Relaxed point defects in Sc3S6AgLi2 (P31m)

Each is one defect in a periodic cell, named by the atoms that it adds and removes. Nearby atoms may have rearranged, and its site needn't be the most stable one. Unless it was free, the lattice is the bulk crystal's, which may come from another functional.

One S vacancy (Ag6Li12S35Sc18, charge +2), loosely relaxed in r2SCAN:
71
Lattice="9.7598 5.6348 0 0 11.2697 0 0 0 13.1185" pbc="T T T"
Sc 5.416 5.649 0.086
Sc 2.16 7.53 0.059
Sc 5.405 9.387 0.061
Sc 2.182 11.257 0.064
Sc 5.391 13.135 0.092
Sc 8.693 15.015 0.083
S 3.203 5.587 1.328
S 9.735 5.695 1.327
S 6.576 11.268 1.324
S 3.197 1.951 1.377
S 6.58 7.518 1.378
S 3.252 9.386 1.416
S 9.712 13.063 1.375
S 6.506 15.019 1.388
Li 6.507 3.76 3.824
Ag 3.271 5.628 3.758
Li 6.494 7.505 3.826
Li 3.254 9.394 3.834
Ag 6.501 11.287 3.754
Li 3.267 13.152 3.827
Li 9.751 13.167 3.824
Ag 9.744 16.886 3.755
Li 0.002 3.76 4.081
S 1.111 1.924 5.067
S 4.363 3.714 5.065
S 1.03 5.647 5.064
S 7.538 5.65 5.066
S 4.358 7.565 5.069
S 1.117 9.354 5.064
S 7.617 9.35 5.061
S 4.285 11.275 5.065
S 7.62 13.194 5.072
Sc 2.174 3.748 6.61
Sc 5.429 5.635 6.583
Sc 2.16 7.536 6.601
Sc 8.658 7.521 6.614
Sc 5.411 9.385 6.597
Sc 2.186 11.264 6.601
Sc 8.686 11.279 6.615
Sc 5.412 13.158 6.586
Sc 8.674 15.025 6.583
S 0.004 0.005 7.89
S 3.251 1.878 7.95
S 6.509 3.757 7.922
S 3.252 5.647 7.888
S 6.497 7.513 7.948
S 6.502 11.276 7.892
S 9.755 13.156 7.95
S 0.004 3.756 7.953
S 3.256 9.392 7.96
Li 6.507 15.021 10.236
Ag 0.045 0.04 10.303
Ag 3.204 5.653 10.297
Li 0.07 7.546 10.303
Li 6.434 7.559 10.299
Li 3.252 9.391 10.343
Li 9.757 9.396 10.313
Ag 6.509 11.198 10.304
Li 3.246 13.065 10.3
S 4.43 3.709 11.563
S 7.497 5.584 11.559
S 7.584 13.248 11.571
S 1.067 1.965 11.715
S 1.018 5.594 11.693
S 4.357 7.553 11.672
S 1.109 9.358 11.664
S 7.672 9.359 11.705
S 4.287 11.271 11.666
Sc 2.414 3.764 12.929
Sc 8.546 7.294 12.937
Sc 8.552 11.472 12.931

One S vacancy (Ag6Li12S35Sc18, charge +1, atomic moments summing to 0.4 μB), relaxed in r2SCAN:
71
Lattice="9.7598 5.6348 0 0 11.2697 0 0 0 13.1185" pbc="T T T"
Sc 5.424 5.643 0.073
Sc 2.161 7.527 0.055
Sc 5.405 9.375 0.052
Sc 2.18 11.261 0.056
Sc 5.398 13.144 0.086
Sc 8.677 15.003 0.073
S 3.208 5.606 1.33
S 9.749 5.677 1.328
S 6.548 11.25 1.326
S 3.201 1.924 1.39
S 6.501 3.754 1.401
S 6.56 7.531 1.392
S 3.25 9.391 1.411
S 9.747 13.083 1.393
Ag 6.499 11.282 3.749
Li 3.263 1.886 3.812
Li 6.507 3.762 3.814
Ag 3.27 5.634 3.753
Li 6.499 7.509 3.809
Li 3.255 9.396 3.819
Li 9.754 13.163 3.81
Ag 9.746 16.885 3.752
Li 0.003 3.763 3.896
S 1.108 1.932 5.056
S 4.369 3.716 5.071
S 1.027 5.642 5.057
S 7.535 5.646 5.071
S 4.362 7.565 5.071
S 1.116 9.352 5.07
S 7.626 9.351 5.055
S 4.285 11.28 5.069
S 7.617 13.199 5.073
Sc 2.164 3.749 6.594
Sc 5.434 5.64 6.593
Sc 2.164 7.533 6.596
Sc 8.667 7.526 6.598
Sc 5.411 9.384 6.593
Sc 2.184 11.27 6.595
Sc 8.687 11.278 6.599
Sc 5.416 13.162 6.594
Sc 8.669 15.02 6.592
S 0.002 0.005 7.88
S 3.25 1.881 7.946
S 0 3.761 7.945
S 6.506 3.762 7.935
S 3.251 5.641 7.878
S 0.002 7.516 7.947
S 6.507 7.521 7.946
S 6.505 11.272 7.883
S 3.253 9.397 7.956
Ag 0.011 0.011 10.297
Li 0 3.761 10.327
Ag 3.227 5.638 10.292
Li 0.033 7.542 10.327
Li 6.455 7.525 10.322
Ag 6.507 11.235 10.3
Li 3.263 13.102 10.323
Li 6.504 15.014 10.297
Li 3.25 9.391 10.358
S 1.091 1.936 11.648
S 4.393 3.716 11.614
S 1.026 5.628 11.64
S 7.517 5.611 11.612
S 7.634 9.348 11.645
S 7.604 13.217 11.611
S 4.36 7.551 11.656
S 1.105 9.352 11.656
S 4.286 11.279 11.657
Sc 2.268 3.757 13.015
Sc 8.615 7.411 13.014
Sc 8.618 11.356 13.019

One S vacancy (Ag6Li12S35Sc18, charge -1, atomic moments summing to 0.7 μB), relaxed in r2SCAN:
71
Lattice="9.7598 5.6348 0 0 11.2697 0 0 0 13.1185" pbc="T T T"
Sc 8.669 7.517 0.013
Sc 2.202 11.254 0.016
Sc 8.679 15.004 0.018
Sc 2.174 3.741 0.082
Sc 5.448 5.624 0.075
Sc 2.163 7.521 0.072
Sc 5.425 9.378 0.086
Sc 8.699 11.259 0.081
Sc 5.42 13.147 0.084
S 0.006 3.716 1.425
S 3.266 5.64 1.359
S 0.002 7.54 1.426
S 6.542 7.504 1.419
S 3.241 9.405 1.422
S 6.521 11.267 1.366
S 3.23 13.129 1.431
S 6.543 15.034 1.426
Ag 0.01 11.27 1.96
Li 3.205 1.875 3.837
Li 0.003 3.721 3.833
Li 6.538 3.791 3.833
Ag 3.234 5.635 3.78
Li 6.539 7.491 3.832
Li 3.204 9.422 3.833
Ag 6.496 11.277 3.785
Li 9.755 13.206 3.834
S 1.087 1.899 5.089
S 4.37 3.711 5.075
S 1.012 5.649 5.077
S 7.574 5.641 5.086
S 4.363 7.575 5.079
S 1.083 9.394 5.085
S 7.619 9.35 5.091
S 4.273 11.283 5.094
S 7.61 13.204 5.101
Sc 2.145 3.731 6.597
Sc 5.459 5.64 6.597
Sc 8.674 7.505 6.591
Sc 2.139 7.558 6.593
Sc 5.409 9.384 6.605
Sc 2.148 11.274 6.596
Sc 8.689 11.274 6.612
Sc 5.403 13.175 6.614
Sc 8.679 15.048 6.593
S 3.248 5.649 7.874
S 9.753 5.646 7.925
S 6.5 11.279 7.881
S 3.243 1.881 7.973
S 6.507 3.76 7.974
S 6.501 7.52 7.968
S 3.25 9.399 7.968
S 9.753 9.391 7.969
S 9.747 13.157 7.972
Ag 3.26 5.617 10.302
Ag 0.013 11.269 10.338
Ag 6.528 11.267 10.297
Li 3.267 1.895 10.375
Li 0.03 3.765 10.373
Li 6.496 3.754 10.374
Li 0.021 7.497 10.373
Li 6.492 7.504 10.373
Li 3.265 9.367 10.372
S 7.642 9.34 11.64
S 4.297 11.273 11.64
S 1.127 1.924 11.665
S 4.379 3.705 11.661
S 1.038 5.632 11.662
S 7.546 5.628 11.66
S 4.376 7.553 11.673
S 1.125 9.339 11.653
S 7.625 13.184 11.658

One Ag vacancy (Ag5Li12S36Sc18, charge -1), loosely relaxed in r2SCAN:
71
Lattice="9.7598 5.6348 0 0 11.2697 0 0 0 13.1185" pbc="T T T"
Sc 2.161 3.742 0.042
Sc 5.442 5.634 0.043
Sc 2.157 7.533 0.043
Sc 5.419 9.383 0.031
Sc 8.689 11.266 0.033
Sc 5.413 13.159 0.034
Sc 8.691 7.48 0.063
Sc 2.128 11.264 0.065
Sc 8.703 15.067 0.062
S 3.254 5.642 1.316
S 6.509 11.274 1.319
S 3.251 1.876 1.386
S -0.001 3.754 1.387
S 9.758 5.647 1.397
S 6.505 7.515 1.386
S 3.261 9.389 1.387
S 9.755 13.144 1.387
S 6.511 15.023 1.386
Ag 3.253 5.634 3.74
Ag 6.505 11.265 3.741
Li 3.199 1.867 3.805
Li 0.02 3.71 3.805
Li 6.552 3.8 3.804
Li 6.554 7.478 3.801
Li 0.004 7.576 3.809
Li 3.188 9.414 3.806
S 4.373 3.711 5.049
S 1.022 5.648 5.049
S 1.093 1.901 5.084
S 7.577 5.644 5.082
S 4.367 7.573 5.054
S 7.625 9.346 5.064
S 1.093 9.385 5.085
S 4.279 11.281 5.063
S 7.616 13.2 5.07
Sc 2.147 3.726 6.58
Sc 5.469 5.64 6.578
Sc 8.682 7.503 6.571
Sc 2.146 7.558 6.578
Sc 5.415 9.385 6.581
Sc 2.153 11.274 6.57
Sc 8.695 11.272 6.588
Sc 5.41 13.17 6.589
Sc 8.684 15.05 6.567
S 0.001 0.007 7.905
S 3.254 5.645 7.851
S 6.508 7.528 7.949
S 6.507 11.276 7.871
S 3.26 9.402 7.951
S 9.753 9.392 7.952
S 3.252 13.145 7.953
S 9.749 13.155 7.953
S 6.514 15.023 7.954
Ag 3.253 5.63 10.271
Li 6.505 7.52 10.349
Li 3.262 9.394 10.349
Ag 6.504 11.26 10.295
Ag 9.758 16.896 10.32
Li 0 3.76 10.35
Li 3.256 13.148 10.351
Li 9.755 13.146 10.35
Li 6.509 15.022 10.351
S 1.114 1.932 11.626
S 4.367 3.717 11.629
S 1.035 5.641 11.63
S 7.53 5.643 11.621
S 4.363 7.558 11.633
S 1.121 9.341 11.616
S 7.629 9.339 11.633
S 4.274 11.276 11.634
S 7.623 13.205 11.639

One Sc vacancy (Ag6Li12S36Sc17, charge -3), loosely relaxed in r2SCAN:
71
Lattice="9.7598 5.6348 0 0 11.2697 0 0 0 13.1185" pbc="T T T"
Sc 2.18 3.635 0.039
Sc 5.465 5.633 0.039
Sc 8.77 7.472 0.002
Sc 2.174 7.636 0.037
Sc 8.691 11.266 0.002
Sc 8.773 15.073 0.001
Sc 5.323 9.427 0.057
Sc 5.315 13.116 0.063
S 3.245 5.639 1.238
S 0.079 11.274 1.25
S 6.527 11.274 1.336
S 6.546 15.025 1.349
S 0.001 3.757 1.395
S 6.54 7.507 1.352
S 9.754 13.143 1.393
S 3.31 1.995 1.467
S 3.319 9.272 1.461
Ag 3.286 5.623 3.643
Ag 9.698 5.619 3.641
Li 0.023 3.728 3.747
Li 6.493 3.766 3.709
Li 0.017 7.537 3.746
Li 6.49 7.505 3.711
Ag 6.498 11.259 3.736
Li 3.249 1.879 3.759
Li 3.249 9.39 3.753
S 1.103 1.906 5.094
S 4.366 3.725 5.089
S 1.051 5.639 5.053
S 7.528 5.641 5.093
S 4.362 7.548 5.093
S 7.624 9.329 5.059
S 1.108 9.365 5.088
S 4.279 11.276 5.096
S 7.617 13.213 5.064
Sc 2.166 3.742 6.6
Sc 5.429 5.63 6.621
Sc 2.159 7.53 6.603
Sc 8.672 7.517 6.61
Sc 5.417 9.383 6.598
Sc 2.172 11.266 6.63
Sc 8.69 11.266 6.554
Sc 5.412 13.16 6.602
Sc 8.678 15.026 6.605
S 3.241 5.639 7.894
S 9.75 5.639 7.918
S 9.756 9.406 7.931
S 6.528 11.274 7.859
S 9.748 13.13 7.93
S 3.255 1.879 7.966
S 6.504 7.516 7.962
S 3.262 9.386 7.966
S 6.513 15.019 7.962
Ag 3.223 5.624 10.337
Ag 6.421 11.266 10.289
Li 6.523 7.561 10.428
Li 9.709 9.473 10.398
Ag 0.158 11.268 10.41
Li 9.711 13.074 10.397
Li 6.53 14.983 10.428
Li 3.201 9.491 10.498
Li 3.2 13.052 10.494
S 1.036 2.084 11.5
S 1.045 9.194 11.492
S 4.381 3.698 11.597
S 1.025 5.64 11.638
S 7.538 5.643 11.566
S 4.376 7.571 11.598
S 7.612 9.364 11.637
S 4.33 11.273 11.638
S 7.609 13.179 11.644

One Sc vacancy (Ag6Li12S36Sc17, charge -2, atomic moments summing to 0.7 μB), relaxed in r2SCAN:
71
Lattice="9.7598 5.6348 0 0 11.2697 0 0 0 13.1185" pbc="T T T"
Sc 5.476 5.65 0.029
Sc 8.769 7.483 0.01
Sc 2.149 7.601 0.005
Sc 8.683 11.256 0.016
Sc 5.384 13.12 0.007
Sc 5.341 9.415 0.059
S 3.263 5.637 1.274
S 0.088 11.262 1.266
S 6.517 11.279 1.337
S 0.016 3.763 1.387
S 6.549 7.508 1.36
S 9.751 13.133 1.384
S 6.541 15.03 1.363
S 3.344 2.076 1.462
S 3.308 9.248 1.451
Li 6.496 3.761 3.743
Ag 3.27 5.632 3.687
Ag 9.687 5.631 3.655
Li 6.492 7.506 3.736
Ag 6.505 11.26 3.745
Li 3.242 1.873 3.788
Li 0.017 3.733 3.762
Li 0.012 7.535 3.758
Li 3.246 9.394 3.77
S 1.1 1.906 5.09
S 4.366 3.718 5.085
S 1.04 5.639 5.055
S 7.529 5.641 5.09
S 4.363 7.555 5.091
S 7.622 9.333 5.062
S 1.106 9.365 5.083
S 4.281 11.273 5.092
S 7.615 13.208 5.067
Sc 2.162 3.742 6.599
Sc 5.43 5.633 6.618
Sc 2.156 7.531 6.599
Sc 8.668 7.519 6.612
Sc 5.418 9.384 6.604
Sc 2.174 11.264 6.631
Sc 8.686 11.264 6.563
Sc 5.413 13.156 6.608
Sc 8.677 15.025 6.604
S 3.241 5.64 7.889
S 9.751 5.64 7.921
S 9.756 9.402 7.937
S 6.525 11.273 7.881
S 9.748 13.132 7.93
S 3.253 1.88 7.969
S 6.501 7.515 7.964
S 3.262 9.384 7.97
S 6.511 15.02 7.96
Ag 3.235 5.629 10.325
Ag 6.381 11.266 10.316
Li 6.524 7.542 10.401
Li 9.72 9.43 10.373
Ag 0.145 11.27 10.401
Li 9.711 13.084 10.357
Li 6.532 14.992 10.389
Li 3.196 9.472 10.468
Li 3.202 13.053 10.462
S 1.057 2.056 11.535
S 1.04 9.196 11.5
S 4.389 3.705 11.591
S 1.019 5.64 11.619
S 7.555 5.633 11.583
S 4.376 7.565 11.605
S 7.615 9.36 11.634
S 7.609 13.172 11.63
S 4.299 11.274 11.683
Sc 2.149 3.715 13.082
Sc 8.776 15.053 13.11

One interstitial S atom (Ag6Li12S37Sc18, charge -2), loosely relaxed in r2SCAN:
73
Lattice="9.7598 5.6348 0 0 11.2697 0 0 0 13.1185" pbc="T T T"
Sc 8.712 11.26 0.025
Sc 2.208 11.271 0.513
S 9.457 5.631 1.131
S 3.449 2.159 1.327
S 3.272 5.639 1.265
S 0.009 7.517 1.349
S 6.522 7.503 1.327
S 3.439 9.115 1.322
S 6.526 11.274 1.276
S 6.532 15.033 1.32
S 0.019 3.741 1.352
S 2.053 11.294 2.927
Ag 3.28 5.631 3.7
Ag 9.46 5.579 3.687
Li 3.214 9.448 3.732
Ag 6.5 11.268 3.697
Li 3.228 13.111 3.742
Li 6.49 15.009 3.749
Li 0.042 3.724 3.786
Li 0.036 7.532 3.785
Li 6.485 7.534 3.757
S 4.368 3.706 5.086
S 1.051 5.638 5.093
S 7.514 5.644 5.089
S 4.36 7.57 5.093
S 7.636 9.351 5.083
S 7.632 13.194 5.083
S 1.082 2.002 5.248
S 1.09 9.266 5.235
S 4.395 11.276 5.215
Sc 5.427 5.63 6.582
Sc 8.688 7.548 6.644
Sc 5.433 9.393 6.635
Sc 2.185 11.268 6.59
Sc 8.702 11.267 6.602
Sc 5.425 13.15 6.64
Sc 8.696 14.999 6.635
Sc 2.167 3.748 6.659
Sc 2.162 7.527 6.669
S 0.008 0.005 7.906
S 3.288 5.638 7.903
S 6.553 11.275 7.918
S 6.516 3.768 7.951
S 6.504 7.499 7.954
S 3.274 9.402 7.999
S 9.752 9.422 8.009
S 3.266 13.134 7.998
S 9.743 13.116 8.007
Ag 3.253 5.636 10.304
Li 6.492 7.534 10.316
Ag 0.005 11.259 10.329
Ag 6.348 11.253 10.325
Li 6.502 15.012 10.314
Li 0.041 3.718 10.39
Li 0.039 7.544 10.385
Li 3.234 9.454 10.405
Li 3.231 13.088 10.403
S 4.392 3.709 11.517
S 7.469 5.645 11.472
S 4.384 7.564 11.531
S 7.637 9.376 11.532
S 7.628 13.16 11.537
S 1.022 5.637 11.577
S 1.14 9.367 11.647
S 1.139 1.895 11.665
S 4.225 11.277 11.71
Sc 8.648 7.536 13.028
Sc 8.66 14.998 13.014
Sc 2.192 3.757 13.078
Sc 5.45 5.63 13.088
Sc 2.182 7.51 13.078
Sc 5.449 9.366 13.069
Sc 5.446 13.175 13.061

One interstitial S atom (Ag6Li12S37Sc18, charge -1, atomic moments summing to 0.7 μB), loosely relaxed in r2SCAN:
73
Lattice="9.7598 5.6348 0 0 11.2697 0 0 0 13.1185" pbc="T T T"
Sc 5.452 5.51 0.001
Sc 8.715 11.13 0.035
Sc 2.16 11.199 0.302
S 9.45 16.698 1.208
S 3.531 2.048 1.346
S 3.275 5.549 1.293
S 6.53 11.156 1.297
S 6.535 14.904 1.319
S 0.03 3.622 1.372
S 6.493 7.402 1.364
S 3.332 9.127 1.361
S 9.753 13.028 1.354
S 2.029 11.837 2.65
Li 3.103 9.875 3.622
Li 6.494 3.827 3.743
Ag 9.577 5.552 3.703
Ag 3.277 5.755 3.715
Ag 6.504 11.342 3.72
Li 0.046 3.76 3.802
Li 0.027 7.578 3.774
Li 6.485 7.61 3.777
Li 3.326 2.017 3.919
S 4.378 3.818 5.107
S 1.049 5.705 5.082
S 7.524 5.735 5.088
S 4.37 7.655 5.084
S 1.114 9.431 5.122
S 7.636 9.424 5.087
S 7.625 13.278 5.071
S 4.342 11.382 5.18
S 1.087 2.045 5.279
Sc 5.43 5.73 6.596
Sc 2.177 7.616 6.59
Sc 5.42 9.47 6.61
Sc 8.697 11.355 6.594
Sc 5.43 13.251 6.639
Sc 8.687 15.104 6.599
Sc 2.162 3.838 6.682
Sc 8.677 7.634 6.669
Sc 2.192 11.368 6.669
S 6.53 3.853 7.948
S 9.754 5.712 7.926
S 3.27 5.756 7.896
S 0.004 7.594 7.948
S 6.534 11.359 7.898
S 3.279 1.965 8.024
S 6.493 7.597 7.97
S 3.263 9.464 7.983
S 9.748 9.513 8.02
Ag 3.27 5.518 10.292
Li 0.053 7.42 10.333
Li 6.486 7.422 10.339
Ag 0 11.138 10.336
Ag 6.392 11.097 10.297
Li 6.504 14.918 10.311
Li 0.025 3.62 10.394
Li 3.248 9.323 10.383
Li 3.231 13.006 10.408
S 7.487 5.54 11.521
S 7.636 13.034 11.521
S 4.386 3.611 11.55
S 1.035 5.528 11.593
S 4.371 7.461 11.583
S 7.63 9.243 11.59
S 1.135 9.253 11.63
S 1.128 1.79 11.696
S 4.241 11.167 11.677
Sc 5.495 13.032 13.033
Sc 8.653 14.848 13.005
Sc 2.2 3.677 13.099
Sc 2.167 7.412 13.108
Sc 8.635 7.402 13.106
Sc 5.417 9.264 13.112

One interstitial Li atom (Ag6Li13S36Sc18, charge +1), loosely relaxed in r2SCAN:
73
Lattice="9.7598 5.6348 0 0 11.2697 0 0 0 13.1185" pbc="T T T"
Sc 2.193 3.787 0.012
Sc 5.391 5.628 0.02
Sc 8.662 7.532 0.045
Sc 2.135 7.574 0.077
Sc 5.372 9.448 0.073
Sc 2.163 11.31 0.083
Sc 8.659 11.335 0.074
Sc 5.38 13.215 0.063
Sc 8.651 15.064 0.082
S 3.237 5.673 1.343
S 3.226 1.933 1.419
S 0.068 3.79 1.429
S 6.476 3.8 1.42
S 9.741 5.686 1.368
S 6.439 7.477 1.428
S 3.235 9.431 1.441
S 9.729 13.184 1.439
S 6.451 11.374 1.454
Ag 7.587 9.413 2.575
Li 3.258 1.89 3.836
Li 6.486 3.761 3.838
Ag 3.241 5.62 3.767
Ag 9.739 5.636 3.785
Li 3.236 9.408 3.848
Li 9.748 13.176 3.848
Li 0.264 3.791 3.87
Li 6.346 7.325 3.881
Li 6.409 11.458 3.95
S 1.115 1.934 5.109
S 4.353 3.729 5.131
S 7.515 5.64 5.108
S 1.032 5.675 5.129
S 4.322 7.566 5.136
S 1.1 9.364 5.112
S 7.566 9.426 5.06
S 4.308 11.291 5.104
S 7.581 13.184 5.104
Sc 8.657 7.539 6.595
Sc 2.176 11.286 6.624
Sc 8.653 15.025 6.624
Sc 2.152 3.769 6.655
Sc 5.413 5.644 6.66
Sc 2.137 7.544 6.654
Sc 5.373 9.403 6.653
Sc 8.686 11.309 6.655
Sc 5.397 13.18 6.679
S 3.235 5.658 7.938
S 9.738 5.661 7.888
S 6.501 11.277 7.929
S 3.229 1.891 7.997
S 6.505 3.773 7.998
S 6.507 7.541 7.966
S 3.232 9.414 7.998
S 9.727 9.397 7.969
S 9.733 13.175 8.001
Ag 9.738 5.663 10.308
Ag 6.49 11.298 10.345
Li 3.219 1.886 10.379
Li 6.524 3.791 10.379
Ag 3.218 5.696 10.352
Li 6.489 7.568 10.374
Li 3.225 9.436 10.396
Li 9.727 9.435 10.378
Li 9.738 13.203 10.399
S 4.354 3.743 11.627
S 1.085 1.958 11.661
S 0.999 5.684 11.67
S 7.522 5.682 11.659
S 4.346 7.609 11.676
S 1.089 9.397 11.677
S 7.596 9.392 11.713
S 4.265 11.314 11.675
S 7.596 13.233 11.684

One interstitial Ag atom (Ag7Li12S36Sc18, charge +1), loosely relaxed in r2SCAN:
73
Lattice="9.7598 5.6348 0 0 11.2697 0 0 0 13.1185" pbc="T T T"
Sc 5.457 5.63 0.013
Sc 8.684 7.526 0.011
Sc 8.689 15.021 0.008
S 6.572 11.269 1.242
S 0.028 3.766 1.347
S 3.265 5.639 1.281
S 0.018 7.501 1.348
S 0.023 11.276 1.3
S 3.238 1.939 1.364
S 6.517 7.519 1.366
S 3.248 9.327 1.363
S 6.524 15.013 1.367
Ag 4.349 11.273 2.559
Ag 6.955 11.273 3.649
Ag 3.206 5.627 3.702
Ag 9.741 5.627 3.721
Li 3.119 2.094 3.824
Li 6.494 3.778 3.777
Li 6.489 7.493 3.777
Li 3.124 9.173 3.824
Li 9.743 9.386 3.768
Li 9.741 13.155 3.771
S 1.002 5.64 5.048
S 4.27 11.272 5.044
S 1.075 1.931 5.059
S 4.353 3.734 5.055
S 7.524 5.641 5.061
S 4.349 7.534 5.063
S 1.08 9.34 5.054
S 7.599 9.326 5.057
S 7.597 13.217 5.062
Sc 2.14 3.757 6.587
Sc 5.419 5.629 6.585
Sc 2.132 7.516 6.591
Sc 8.649 7.525 6.588
Sc 5.404 9.358 6.582
Sc 2.146 11.266 6.56
Sc 8.666 11.265 6.587
Sc 5.396 13.184 6.584
Sc 8.656 15.021 6.586
S 6.471 11.275 7.845
S 3.227 1.867 7.913
S 6.495 3.756 7.935
S 3.234 5.639 7.861
S 9.742 5.64 7.862
S 6.486 7.506 7.934
S 3.237 9.398 7.912
S 9.745 9.392 7.931
S 9.734 13.143 7.932
Li 0.005 3.725 10.306
Ag 3.294 5.624 10.265
Li 0.001 7.544 10.307
Li 6.528 7.501 10.321
Li 3.272 9.399 10.311
Ag 0.004 11.262 10.277
Ag 6.518 11.264 10.263
Li 3.271 13.136 10.313
Li 6.531 15.037 10.323
S 1.13 1.921 11.603
S 4.385 3.713 11.592
S 1.05 5.641 11.557
S 7.555 5.64 11.612
S 4.38 7.555 11.595
S 1.135 9.349 11.599
S 7.64 9.342 11.584
S 4.303 11.275 11.634
S 7.636 13.201 11.591
Sc 2.161 3.788 13.078
Sc 2.154 7.484 13.084
Sc 5.452 9.347 13.08
Sc 2.17 11.265 13.102
Sc 8.745 11.267 13.074
Sc 5.447 13.191 13.087

One interstitial Sc atom (Ag6Li12S36Sc19, charge +3), loosely relaxed in r2SCAN:
73
Lattice="9.7598 5.6348 0 0 11.2697 0 0 0 13.1185" pbc="T T T"
Sc 8.777 7.381 0.025
Sc 2.245 11.102 0.042
Sc 5.534 5.527 0.141
Sc 2.266 7.436 0.088
Sc 5.49 9.281 0.071
Sc 5.569 13.042 0.066
Sc 8.762 14.918 0.123
S 0.117 3.636 1.407
S 3.293 5.506 1.425
S 6.646 11.137 1.413
S 0.108 11.172 1.379
S 3.338 13.046 1.407
S 0.09 7.353 1.486
S 6.635 7.45 1.5
S 3.342 9.292 1.451
S 6.595 14.899 1.473
Li 1.026 5.404 2.64
Li 7.861 9.274 2.606
Ag 9.749 5.631 3.787
Li 3.228 9.286 3.843
Ag 6.506 11.392 3.839
Ag 3.453 5.667 3.852
Li 6.413 7.331 3.915
Sc 3.25 13.14 3.878
Li 9.73 13.35 3.905
Li 6.64 15.03 3.85
S 1.153 1.906 5.126
S 4.42 3.664 5.095
S 1.106 5.687 5.082
S 7.586 9.337 5.064
S 4.282 11.276 5.109
S 7.566 5.622 5.152
S 4.394 7.567 5.182
S 1.15 9.401 5.182
S 7.636 13.223 5.166
Sc 8.657 7.542 6.611
Sc 8.732 11.266 6.566
Sc 2.152 3.793 6.702
Sc 5.503 5.684 6.729
Sc 2.169 7.534 6.673
Sc 5.488 9.345 6.693
Sc 8.724 15.021 6.705
Sc 2.187 11.243 6.78
Sc 5.493 13.172 6.775
S 3.296 5.637 7.935
S 6.566 11.253 7.925
S 3.28 1.908 8.019
S 0.004 3.756 7.952
S 6.542 3.779 8.042
S 9.755 5.693 7.959
S 0.015 7.48 7.999
S 6.564 7.524 8.034
S 3.32 9.385 8.027
Ag 3.376 5.5 10.347
Ag 6.589 11.158 10.349
Li 0.079 3.64 10.354
Li 0.093 7.423 10.376
Li 6.58 7.391 10.431
Li 3.363 9.278 10.419
Ag 0.076 11.154 10.374
Li 3.371 13.039 10.401
Li 6.599 14.934 10.425
S 1.213 1.809 11.67
S 4.476 3.614 11.723
S 1.14 5.549 11.653
S 7.617 5.523 11.725
S 4.457 7.431 11.732
S 1.192 9.232 11.695
S 7.702 9.235 11.67
S 4.387 11.178 11.71
S 7.715 13.095 11.695
Sc 2.248 3.674 13.085
Sc 8.777 11.152 13.102

S in place of one Li atom (Ag6Li11S37Sc18, charge +1), relaxed in r2SCAN:
72
Lattice="9.7598 5.6348 0 0 11.2697 0 0 0 13.1185" pbc="T T T"
Sc 2.03 7.522 0.049
Sc 5.294 9.387 0.049
Sc 8.545 15.005 0.049
Sc 5.278 5.62 0.067
Sc 2.056 11.258 0.072
Sc 5.274 13.148 0.085
S 9.619 5.632 1.341
S 9.482 9.348 1.28
S 3.101 1.896 1.417
S 6.383 3.75 1.403
S 3.086 5.617 1.371
S 6.378 7.488 1.378
S 3.136 9.379 1.411
S 6.387 11.278 1.36
S 9.613 13.128 1.373
S 9.732 9.909 3.261
Li 6.622 7.443 3.738
Ag 3.428 5.693 3.779
Li 0.111 7.375 3.784
Li 3.326 9.399 3.818
Ag 6.524 11.139 3.828
Ag 0.163 11.296 3.763
Li 3.331 13.185 3.825
Li 6.62 14.994 3.8
S 8.172 9.333 4.556
S 4.485 3.728 5.093
S 7.656 5.635 5.052
S 4.524 7.639 5.108
S 1.223 9.339 5.111
S 4.379 11.263 5.129
S 7.738 13.159 5.077
S 1.301 1.864 5.174
S 1.278 5.738 5.275
Sc 8.881 7.487 6.528
Sc 5.565 5.662 6.593
Sc 2.258 11.298 6.641
Sc 8.89 11.342 6.629
Sc 5.537 13.174 6.616
Sc 8.778 15.021 6.569
Sc 2.31 3.757 6.662
Sc 2.268 7.559 6.706
Sc 5.319 9.428 6.756
S 6.68 7.602 7.844
S 6.665 11.241 7.832
S 0.088 3.75 7.928
S 3.428 5.664 7.94
S 0.078 11.273 7.906
S 6.631 15.049 7.947
S 0.085 7.552 8.011
S 3.395 13.148 8.004
S 3.304 9.431 8.096
Li 6.347 3.728 10.316
Ag 3.099 5.631 10.328
Ag 9.626 5.654 10.32
Li 6.363 7.538 10.269
Li 9.639 9.389 10.33
Ag 6.375 11.209 10.252
Li 3.13 1.847 10.371
Li 9.649 13.168 10.388
Li 3.137 9.392 10.468
S 0.9 5.626 11.647
S 7.372 5.601 11.591
S 7.498 9.332 11.627
S 7.458 13.204 11.608
S 0.967 1.93 11.671
S 4.233 3.702 11.653
S 4.245 7.551 11.662
S 0.989 9.355 11.654
S 4.173 11.276 11.657
Sc 2.105 3.744 13.113
Sc 8.457 7.369 13.052
Sc 8.477 11.344 13.063
